Relaxed crystal structures

Ca4MgFe8O17 (C2), relaxed in r2SCAN+U:
{"group": "C2", "cell": {"a": 10.393, "b": 5.988, "c": 11.398, "beta": 98.61}, "sites": [["Mg", "2a", 0, 0.2502, 0], ["Fe", "2a", 0, 0.7471, 0], ["Fe", "4c", 0.2525, -0.0032, 0.008], ["Fe", "4c", 0.1285, -0.0001, 0.2678], ["Fe", "2b", 0, 0.8364, 0.5], ["Fe", "4c", 0.1675, 0.3336, 0.4999], ["Ca", "4c", 0.4594, -0.0014, 0.2435], ["Ca", "4c", 0.7926, 0.0031, 0.253], ["O", "4c", 0.1004, 0.9953, 0.1003], ["O", "4c", 0.1016, 0.5112, 0.0971], ["O", "4c", 0.347, 0.2501, 0.0985], ["O", "4c", 0.3495, 0.7451, 0.0974], ["O", "4c", 0.1343, 0.2911, 0.3287], ["O", "4c", 0.2868, 0.8645, 0.3295], ["O", "4c", 0.9938, 0.8457, 0.3266], ["O", "4c", 0.1685, -0.0003, 0.523], ["O", "2b", 0, 0.5034, 0.5]]}

CaFeO3 (P63/mmc), relaxed in r2SCAN+U:
{"group": "P6_3/mmc", "cell": {"a": 3.487, "c": 11.569}, "sites": [["Ca", "2a", 0, 0, 0], ["Fe", "2c", "1/3", "2/3", 0.25], ["O", "2b", 0, 0, 0.25], ["O", "4f", "1/3", "2/3", 0.0978]]}

CaMgFe2O5 (Cmcm), relaxed in r2SCAN+U:
{"group": "Cmcm", "cell": {"a": 2.985, "b": 9.972, "c": 12.704}, "sites": [["Mg", "4a", 0, 0, 0], ["Fe", "8f", 0, 0.2655, 0.1109], ["Ca", "4c", 0, 0.5162, 0.25], ["O", "4c", 0, 0.1901, 0.25], ["O", "8f", 0, 0.3589, 0.5507], ["O", "8f", 0, 0.1014, 0.6358]]}

Ca2Fe2O5 (P-3m1), relaxed in r2SCAN+U:
{"group": "P-3m1", "cell": {"a": 3.413, "c": 11.379}, "sites": [["O", "1a", 0, 0, 0], ["Ca", "2d", "1/3", "2/3", 0.8784], ["O", "2d", "1/3", "2/3", 0.2287], ["Fe", "2d", "1/3", "2/3", 0.3869], ["O", "2d", "1/3", "2/3", 0.5799]]}

Ca11Fe2O14 (P-3m1), relaxed in r2SCAN+U:
{"group": "P-3m1", "cell": {"a": 3.397, "c": 36.317}, "sites": [["Ca", "1a", 0, 0, 0], ["O", "2d", "1/3", "2/3", 0.0381], ["Ca", "2d", "1/3", "2/3", 0.9239], ["O", "2c", 0, 0, 0.1142], ["Ca", "2d", "1/3", "2/3", 0.1523], ["O", "2d", "1/3", "2/3", 0.8096], ["Ca", "2c", 0, 0, 0.2284], ["O", "2d", "1/3", "2/3", 0.2665], ["Ca", "2d", "1/3", "2/3", 0.6954], ["O", "2c", 0, 0, 0.3426], ["Ca", "2d", "1/3", "2/3", 0.3809], ["O", "2d", "1/3", "2/3", 0.5854], ["Fe", "2d", "1/3", "2/3", 0.5358], ["O", "2d", "1/3", "2/3", 0.4748]]}

CaFe2(CO3)4 (P-1), relaxed in r2SCAN+U:
{"group": "P-1", "cell": {"a": 4.762, "b": 8.229, "c": 6.024, "alpha": 116.44, "beta": 89.83, "gamma": 89.8}, "sites": [["Ca", "1a", 0, 0, 0], ["Fe", "1f", 0.5, 0, 0.5], ["Fe", "1g", 0, 0.5, 0.5], ["C", "2i", 0.0048, 0.7654, 0.2917], ["C", "2i", 0.4996, 0.264, 0.2805], ["O", "2i", 0.27, 0.788, 0.29], ["O", "2i", 0.84, 0.8877, 0.2757], ["O", "2i", 0.897, 0.6296, 0.303], ["O", "2i", 0.7692, 0.2757, 0.2728], ["O", "2i", 0.3399, 0.3888, 0.2894], ["O", "2i", 0.3961, 0.1125, 0.265]]}

MgFe2(CO3)4 (P-1), relaxed in r2SCAN+U:
{"group": "P-1", "cell": {"a": 4.644, "b": 8.043, "c": 5.696, "alpha": 117.35, "beta": 89.89, "gamma": 89.59}, "sites": [["Mg", "1a", 0, 0, 0], ["Fe", "1f", 0.5, 0, 0.5], ["Fe", "1g", 0, 0.5, 0.5], ["C", "2i", 0.0095, 0.7604, 0.2735], ["C", "2i", 0.4954, 0.2542, 0.2592], ["O", "2i", 0.2824, 0.776, 0.2835], ["O", "2i", 0.8546, 0.8893, 0.2499], ["O", "2i", 0.8842, 0.6265, 0.2871], ["O", "2i", 0.7737, 0.2534, 0.247], ["O", "2i", 0.3495, 0.3919, 0.2787], ["O", "2i", 0.3684, 0.1056, 0.2458]]}

CaFe2(CO3)4 (R-3), relaxed in r2SCAN+U:
{"group": "R-3", "cell": {"a": 4.775, "c": 30.831}, "sites": [["Ca", "3a", 0, 0, 0], ["Fe", "6c", 0, 0, 0.4253], ["C", "6c", 0, 0, 0.1219], ["C", "6c", 0, 0, 0.2861], ["O", "18f", 0.0256, 0.2799, 0.1218], ["O", "18f", 0.0434, 0.2884, 0.2872]]}

CaFe2(CO3)4 (P-1), relaxed in r2SCAN:
{"group": "P-1", "cell": {"a": 4.764, "b": 8.231, "c": 6.016, "alpha": 116.52, "beta": 89.82, "gamma": 89.78}, "sites": [["Ca", "1a", 0, 0, 0], ["Fe", "1f", 0.5, 0, 0.5], ["Fe", "1g", 0, 0.5, 0.5], ["C", "2i", 0.0051, 0.7653, 0.2912], ["C", "2i", 0.4994, 0.2638, 0.2803], ["O", "2i", 0.27, 0.7894, 0.29], ["O", "2i", 0.8388, 0.8866, 0.2748], ["O", "2i", 0.9, 0.6289, 0.3027], ["O", "2i", 0.7687, 0.276, 0.2724], ["O", "2i", 0.3384, 0.3882, 0.2895], ["O", "2i", 0.3968, 0.1121, 0.2648]]}

Ca5Fe2(CO3)8 (P1), relaxed in r2SCAN:
{"group": "P1", "cell": {"a": 4.812, "b": 8.3, "c": 11.709, "alpha": 76.26, "beta": 91.11, "gamma": 90.21}, "sites": [["Ca", "1a", 0, 0, 0], ["Ca", "1a", 0.0086, 0.5115, 0.4941], ["Ca", "1a", 0.5338, -0.0229, 0.5156], ["Ca", "1a", 0.02, 0.7359, 0.7411], ["Ca", "1a", 0.5593, 0.2787, 0.7593], ["Fe", "1a", 0.0127, 0.2504, 0.2478], ["Fe", "1a", 0.507, 0.7457, 0.233], ["C", "1a", 0.0042, 0.6133, 0.1413], ["C", "1a", 0.5079, 0.1172, 0.1476], ["C", "1a", 0.0088, 0.8805, 0.3383], ["C", "1a", 0.5188, 0.3796, 0.35], ["C", "1a", 0.0806, 0.137, 0.6176], ["C", "1a", 0.5034, 0.6304, 0.5739], ["C", "1a", 0.0798, 0.3957, 0.8398], ["C", "1a", 0.4669, 0.8968, 0.8421], ["O", "1a", 0.2659, 0.6407, 0.1372], ["O", "1a", 0.8362, 0.7389, 0.1303], ["O", "1a", 0.9071, 0.4683, 0.1526], ["O", "1a", 0.7746, 0.1349, 0.145], ["O", "1a", 0.3497, 0.2349, 0.1565], ["O", "1a", 0.4043, 0.9774, 0.1357], ["O", "1a", 0.7418, 0.8654, 0.3388], ["O", "1a", 0.1602, 0.7551, 0.3323], ["O", "1a", 0.1218, 0.017, 0.3479], ["O", "1a", 0.2532, 0.3611, 0.3564], ["O", "1a", 0.6789, 0.253, 0.3593], ["O", "1a", 0.6272, 0.5245, 0.3399], ["O", "1a", 0.3464, 0.1424, 0.6261], ["O", "1a", 0.9332, 0.2618, 0.6267], ["O", "1a", 0.9681, 1.0061, 0.5968], ["O", "1a", 0.7455, 0.6945, 0.5781], ["O", "1a", 0.2876, 0.7226, 0.5652], ["O", "1a", 0.4804, 0.4787, 0.5699], ["O", "1a", 0.8367, 0.456, 0.8413], ["O", "1a", 0.1284, 0.2385, 0.8786], ["O", "1a", 0.2774, 0.4899, 0.7926], ["O", "1a", 0.2156, 0.8689, 0.8789], ["O", "1a", 0.5552, 0.8236, 0.7663], ["O", "1a", 0.6182, 0.0028, 0.8808]]}

Ca2Fe2(CO3)5 (P1), relaxed in r2SCAN:
{"group": "P1", "cell": {"a": 4.818, "b": 4.829, "c": 13.35, "alpha": 94.02, "beta": 90.36, "gamma": 119.93}, "sites": [["Ca", "1a", 0.021, 0.0083, 0.0894], ["Ca", "1a", 0.653, 0.2802, 0.8644], ["Fe", "1a", 0.3872, 0.7313, 0.297], ["Fe", "1a", 0.2891, 0.5572, 0.6568], ["C", "1a", 0.3369, 0.6442, -0.0231], ["C", "1a", 0.705, 0.371, 0.1948], ["C", "1a", 0.065, 0.0856, 0.3662], ["C", "1a", 0.9707, 0.9175, 0.7591], ["C", "1a", 0.6102, 0.2028, 0.5877], ["O", "1a", 0.6028, 0.9099, -0.0232], ["O", "1a", 0.3372, 0.3786, 0.9771], ["O", "1a", 1.0705, 0.6443, 0.9769], ["O", "1a", 0.9931, 0.4201, 0.192], ["O", "1a", 0.6545, 0.6084, 0.1923], ["O", "1a", 0.4666, 0.0826, 0.1918], ["O", "1a", 0.7832, 0.0491, 0.3658], ["O", "1a", 0.1034, 0.8418, 0.366], ["O", "1a", 0.3097, 0.3676, 0.3666], ["O", "1a", 0.2097, 0.8684, 0.7618], ["O", "1a", 1.0207, 0.2058, 0.762], ["O", "1a", 0.6829, 0.68, 0.7615], ["O", "1a", 0.3646, 0.2391, 0.5881], ["O", "1a", 0.5727, 0.9207, 0.5871], ["O", "1a", 0.8921, 0.4466, 0.588]]}

Ca3MgFe4(CO3)10 (P1), relaxed in r2SCAN+U:
{"group": "P1", "cell": {"a": 4.774, "b": 9.569, "c": 13.195, "alpha": 93.29, "beta": 91.38, "gamma": 119.77}, "sites": [["Mg", "1a", 0.029, 0.0045, 0.0896], ["Ca", "1a", 0.0314, 0.5012, 0.0894], ["Ca", "1a", 0.6336, 0.1334, 0.8733], ["Ca", "1a", 0.6729, 0.6471, 0.8723], ["Fe", "1a", 0.4207, 0.365, 0.295], ["Fe", "1a", 0.4041, 0.867, 0.2932], ["Fe", "1a", 0.2851, 0.2811, 0.66], ["Fe", "1a", 0.274, 0.7766, 0.6581], ["C", "1a", 0.3309, 0.314, 0.9826], ["C", "1a", 0.3514, 0.8299, 0.9883], ["C", "1a", 0.7039, 0.1765, 0.1879], ["C", "1a", 0.7369, 0.6909, 0.1893], ["C", "1a", 0.0844, 0.0412, 0.3649], ["C", "1a", 0.0992, 0.5435, 0.3638], ["C", "1a", 0.9721, 0.4581, 0.7617], ["C", "1a", 0.958, 0.9585, 0.7658], ["C", "1a", 0.6012, 0.1019, 0.5904], ["C", "1a", 0.5949, 0.6018, 0.5874], ["O", "1a", 0.603, 0.4433, 0.9759], ["O", "1a", 0.6322, 0.9569, 0.9931], ["O", "1a", 0.3238, 0.1797, 0.9941], ["O", "1a", 0.3222, 0.6893, 0.9753], ["O", "1a", 0.0695, 0.3198, 0.9768], ["O", "1a", 0.0946, 0.8421, 0.9924], ["O", "1a", 0.9822, 0.1874, 0.1809], ["O", "1a", 1.0215, 0.7076, 0.1917], ["O", "1a", 0.6826, 0.306, 0.193], ["O", "1a", 0.7001, 0.8144, 0.1816], ["O", "1a", 0.4429, 0.0382, 0.1854], ["O", "1a", 0.4909, 0.5474, 0.1878], ["O", "1a", 0.8044, 0.0281, 0.3622], ["O", "1a", 0.8173, 0.5282, 0.3658], ["O", "1a", 0.1301, 0.418, 0.3619], ["O", "1a", 0.1136, 0.9155, 0.366], ["O", "1a", 0.3372, 0.181, 0.3663], ["O", "1a", 0.3487, 0.684, 0.3631], ["O", "1a", 0.2222, 0.4404, 0.7648], ["O", "1a", 0.1933, 0.929, 0.7685], ["O", "1a", 0.0162, 0.1051, 0.7702], ["O", "1a", 0.0086, 0.6007, 0.7629], ["O", "1a", 0.6872, 0.3351, 0.7643], ["O", "1a", 0.6662, 0.8409, 0.7683], ["O", "1a", 0.3484, 0.1161, 0.5918], ["O", "1a", 0.3403, 0.6146, 0.5872], ["O", "1a", 0.5692, 0.462, 0.5865], ["O", "1a", 0.5718, 0.9614, 0.5902], ["O", "1a", 0.8814, 0.2269, 0.5898], ["O", "1a", 0.8735, 0.7285, 0.5892]]}

Ca5MgFe4(CO3)12 (P-1), relaxed in r2SCAN:
{"group": "P-1", "cell": {"a": 4.811, "b": 8.358, "c": 16.009, "alpha": 94.64, "beta": 98.42, "gamma": 90.21}, "sites": [["Mg", "1a", 0, 0, 0], ["Ca", "1e", 0.5, 0.5, 0], ["Ca", "2i", 0.0774, 0.3554, 0.1789], ["Ca", "2i", 0.6049, 0.8715, 0.1776], ["Fe", "2i", 0.1737, 0.7239, 0.3528], ["Fe", "2i", 0.6796, 0.229, 0.3558], ["C", "2i", 0.0516, 0.6877, 0.0852], ["C", "2i", 0.5385, 0.1727, 0.0839], ["C", "2i", 0.1425, 0.0462, 0.2668], ["C", "2i", 0.6291, 0.546, 0.2691], ["C", "2i", 0.2095, 0.4035, 0.414], ["C", "2i", 0.7043, 0.9024, 0.4112], ["O", "2i", 0.3191, 0.6886, 0.0897], ["O", "2i", 0.9132, 0.8181, 0.0764], ["O", "2i", 0.9207, 0.5549, 0.0895], ["O", "2i", 0.8043, 0.1601, 0.0811], ["O", "2i", 0.4337, 0.3126, 0.0941], ["O", "2i", 0.3827, 0.0467, 0.0799], ["O", "2i", 0.8792, 0.0755, 0.2646], ["O", "2i", 0.2277, 0.9005, 0.2625], ["O", "2i", 0.3161, 0.1634, 0.2653], ["O", "2i", 0.3625, 0.5641, 0.2661], ["O", "2i", 0.7327, 0.4042, 0.2691], ["O", "2i", 0.7911, 0.6678, 0.2663], ["O", "2i", 0.474, 0.3872, 0.4144], ["O", "2i", 1.1026, 0.5436, 0.4138], ["O", "2i", 1.0517, 0.2796, 0.4133], ["O", "2i", 0.9679, 0.8845, 0.4103], ["O", "2i", 0.601, 1.0435, 0.4118], ["O", "2i", 0.5433, 0.7802, 0.411]]}

Ca5MgFe4(CO2)2(CO3)12 (P-1), relaxed in r2SCAN:
{"group": "P-1", "cell": {"a": 4.812, "b": 8.354, "c": 18.702, "alpha": 90.92, "beta": 91.4, "gamma": 90.27}, "sites": [["Mg", "1a", 0, 0, 0], ["Ca", "1e", 0.5, 0.5, 0], ["Ca", "2i", 0.0034, 0.3325, 0.1512], ["Ca", "2i", 0.5342, 0.8495, 0.1497], ["Fe", "2i", 0.0326, 0.679, 0.2972], ["Fe", "2i", 0.5326, 0.1855, 0.3012], ["C", "2i", 0.0175, 0.6766, 0.0717], ["C", "2i", 0.5042, 0.1623, 0.0711], ["C", "2i", 0.0345, 0.0135, 0.2253], ["C", "2i", 0.5204, 0.5118, 0.2271], ["C", "2i", 0.0394, 0.352, 0.3504], ["C", "2i", 0.5397, 0.8506, 0.3461], ["C", "1b", 0, 0, 0.5], ["C", "1h", -0.5, 0.5, 0.5], ["O", "2i", 0.283, 0.6777, 0.0756], ["O", "2i", 0.8819, 0.8079, 0.064], ["O", "2i", 0.8854, 0.543, 0.0753], ["O", "2i", 0.7709, 0.1495, 0.0685], ["O", "2i", 0.3965, 0.3012, 0.08], ["O", "2i", 0.3491, 0.037, 0.0676], ["O", "2i", 0.7723, 0.0429, 0.2232], ["O", "2i", 0.122, 0.8685, 0.221], ["O", "2i", 0.2085, 0.1315, 0.2248], ["O", "2i", 0.2549, 0.5302, 0.2246], ["O", "2i", 0.6236, 0.37, 0.228], ["O", "2i", 0.6839, 0.6337, 0.224], ["O", "2i", 0.304, 0.3351, 0.352], ["O", "2i", 0.9342, 0.4924, 0.3492], ["O", "2i", 0.8811, 0.2284, 0.3499], ["O", "2i", 0.8034, 0.8332, 0.3448], ["O", "2i", 0.436, 0.9914, 0.3475], ["O", "2i", 0.379, 0.7282, 0.346], ["O", "2i", 0.8155, -0.0894, 0.5033], ["O", "2i", 0.3133, 0.5876, 0.4989]]}

Ca5MgFe4(CO2)2(CO3)12 (P-1), relaxed in r2SCAN+U:
{"group": "P-1", "cell": {"a": 4.812, "b": 8.351, "c": 18.72, "alpha": 90.82, "beta": 91.41, "gamma": 90.23}, "sites": [["Mg", "1a", 0, 0, 0], ["Ca", "1e", 0.5, 0.5, 0], ["Ca", "2i", 0.0036, 0.332, 0.1511], ["Ca", "2i", 0.5338, 0.8488, 0.1497], ["Fe", "2i", 0.0324, 0.6778, 0.2974], ["Fe", "2i", 0.5333, 0.1838, 0.3013], ["C", "2i", 0.0173, 0.6764, 0.0716], ["C", "2i", 0.5043, 0.162, 0.071], ["C", "2i", 0.034, 0.0124, 0.2252], ["C", "2i", 0.5205, 0.5107, 0.227], ["C", "2i", 0.0393, 0.3501, 0.3501], ["C", "2i", 0.539, 0.8488, 0.3459], ["C", "1b", 0, 0, 0.5], ["C", "1h", 0.5, 0.5, 0.5], ["O", "2i", 0.2828, 0.6773, 0.0756], ["O", "2i", 0.8817, 0.8078, 0.064], ["O", "2i", 0.8852, 0.5428, 0.0752], ["O", "2i", 0.771, 0.1494, 0.0685], ["O", "2i", 0.3962, 0.3009, 0.0798], ["O", "2i", 0.3494, 0.0366, 0.0676], ["O", "2i", 0.7717, 0.042, 0.2232], ["O", "2i", 0.1211, 0.8672, 0.2209], ["O", "2i", 0.208, 0.1301, 0.2245], ["O", "2i", 0.2551, 0.5294, 0.2244], ["O", "2i", 0.6233, 0.3686, 0.2277], ["O", "2i", 0.6842, 0.6324, 0.2238], ["O", "2i", 0.3044, 0.3353, 0.3516], ["O", "2i", 0.93, 0.4895, 0.3489], ["O", "2i", 0.8845, 0.225, 0.3497], ["O", "2i", 0.8035, 0.8338, 0.3447], ["O", "2i", 0.431, 0.9885, 0.3471], ["O", "2i", 0.3824, 0.7246, 0.3458], ["O", "2i", 0.8152, 0.9107, 0.503], ["O", "2i", 0.3137, 0.588, 0.4991]]}

Ca5MgFe4(CO2)2(CO3)12 (P-1), relaxed in r2SCAN+U:
{"group": "P-1", "cell": {"a": 4.818, "b": 4.821, "c": 37.202, "alpha": 86.26, "beta": 92.25, "gamma": 119.92}, "sites": [["Mg", "1a", 0, 0, 0], ["Ca", "1b", 0, 0, 0.5], ["Ca", "2i", 0.338, 0.6334, 0.0716], ["Ca", "2i", 0.339, 0.6298, 0.5803], ["Fe", "2i", 0.6753, 0.2641, 0.147], ["Fe", "2i", 0.676, 0.2607, 0.6549], ["C", "2i", 0.6689, 0.3183, 0.0325], ["C", "2i", 0.0064, -0.0515, 0.1102], ["C", "2i", 0.3427, 0.5871, 0.1715], ["C", "2i", -0.0006, 0.0015, 0.2461], ["C", "2i", 0.6697, 0.3153, 0.5396], ["C", "2i", 0.0073, -0.0548, 0.618], ["C", "2i", 0.3433, 0.5838, 0.6794], ["O", "2i", 0.9177, 0.2849, 0.033], ["O", "2i", 0.7018, 0.5996, 0.033], ["O", "2i", 0.3875, 0.0697, 0.033], ["O", "2i", 0.765, -0.0052, 0.1092], ["O", "2i", 0.9611, 0.6623, 0.1091], ["O", "2i", 0.2929, 0.1901, 0.1092], ["O", "2i", 0.5908, 0.5558, 0.171], ["O", "2i", 0.3724, 0.866, 0.1713], ["O", "2i", 0.0621, 0.3383, 0.1722], ["O", "2i", 0.2774, 0.1418, 0.2463], ["O", "2i", 0.7215, 0.8612, 0.2458], ["O", "2i", 0.9399, 0.3233, 0.5396], ["O", "2i", 0.6614, 0.5772, 0.5396], ["O", "2i", 0.4079, 0.0455, 0.5396], ["O", "2i", 0.7699, -0.0024, 0.617], ["O", "2i", 0.9559, 0.657, 0.6169], ["O", "2i", 0.2958, 0.1828, 0.6169], ["O", "2i", 0.5917, 0.5531, 0.6788], ["O", "2i", 0.3724, 0.8625, 0.6791], ["O", "2i", 0.063, 0.3347, 0.68]]}

Ca5MgFe4(CO2)2(CO3)12 (P1), relaxed in r2SCAN+U:
{"group": "P1", "cell": {"a": 4.822, "b": 4.817, "c": 37.198, "alpha": 89.16, "beta": 91.19, "gamma": 119.99}, "sites": [["Mg", "1a", -0.035, 0.009, 0.0015], ["Ca", "1a", 0.308, 0.6721, 0.0729], ["Ca", "1a", 0.6221, 0.3458, 0.93], ["Ca", "1a", 0.3574, 0.6565, 0.4261], ["Ca", "1a", 0.7016, 0.3193, 0.5063], ["Ca", "1a", 0.0135, -0.0063, 0.3459], ["Fe", "1a", 0.6519, 0.3349, 0.1482], ["Fe", "1a", 0.2778, 0.6826, 0.8547], ["Fe", "1a", 0.0452, -0.0184, 0.5808], ["Fe", "1a", 0.6696, 0.3308, 0.2715], ["C", "1a", 0.6361, 0.3408, 0.0339], ["C", "1a", -0.0201, 0.0033, 0.1115], ["C", "1a", 0.3216, 0.6665, 0.1728], ["C", "1a", 0.2939, 0.6771, 0.969], ["C", "1a", -0.0502, 0.0146, 0.8915], ["C", "1a", 0.608, 0.3526, 0.8302], ["C", "1a", 0.0293, -0.0121, 0.4657], ["C", "1a", 0.3729, 0.65, 0.5439], ["C", "1a", 0.7132, 0.3132, 0.6052], ["C", "1a", 0.6856, 0.3249, 0.3866], ["C", "1a", 0.3417, 0.6625, 0.3083], ["C", "1a", 0, -0.0008, 0.2469], ["C", "1a", 0.3533, 0.7774, 0.6817], ["C", "1a", 0.065, 0.2136, 0.7509], ["O", "1a", 0.8846, 0.3076, 0.0344], ["O", "1a", 0.6693, 0.6227, 0.0344], ["O", "1a", 0.3546, 0.0922, 0.0344], ["O", "1a", 0.7384, 0.0487, 0.1105], ["O", "1a", 0.9342, 0.7162, 0.1105], ["O", "1a", 0.2664, 0.2447, 0.1104], ["O", "1a", 0.5703, 0.6354, 0.1727], ["O", "1a", 0.3527, 0.9465, 0.1726], ["O", "1a", 0.0421, 0.4175, 0.1727], ["O", "1a", 0.0453, 0.7102, 0.9685], ["O", "1a", 0.2608, 0.3953, 0.9685], ["O", "1a", 0.5754, 0.9258, 0.9685], ["O", "1a", 0.1913, 0.9693, 0.8924], ["O", "1a", -0.0043, 0.3018, 0.8924], ["O", "1a", 0.6631, 0.7732, 0.8925], ["O", "1a", 0.3592, 0.3846, 0.8293], ["O", "1a", 0.5762, 0.0727, 0.8306], ["O", "1a", 0.8867, 0.6019, 0.8308], ["O", "1a", 0.2992, -0.0042, 0.4657], ["O", "1a", 0.0213, 0.2501, 0.4656], ["O", "1a", 0.7673, 0.7177, 0.4656], ["O", "1a", 0.1356, 0.7017, 0.543], ["O", "1a", 0.321, 0.3607, 0.5429], ["O", "1a", 0.6612, 0.8874, 0.5428], ["O", "1a", 0.9615, 0.2823, 0.6048], ["O", "1a", 0.7425, 0.5921, 0.6047], ["O", "1a", 0.4332, 0.0637, 0.606], ["O", "1a", 0.4156, 0.3168, 0.3866], ["O", "1a", 0.6937, 0.0627, 0.3866], ["O", "1a", 0.9475, 0.5951, 0.3866], ["O", "1a", 0.5791, 0.6109, 0.3093], ["O", "1a", 0.3935, 0.9516, 0.3093], ["O", "1a", 0.0532, 0.4251, 0.3094], ["O", "1a", 0.7509, 0.0297, 0.247], ["O", "1a", 0.9695, 0.7195, 0.2471], ["O", "1a", 0.2792, 0.2486, 0.247], ["O", "1a", 0.6281, 0.9209, 0.687], ["O", "1a", 0.0788, 0.632, 0.6767], ["O", "1a", 0.9218, 0.3373, 0.7589], ["O", "1a", 0.2115, 1.0932, 0.7428]]}
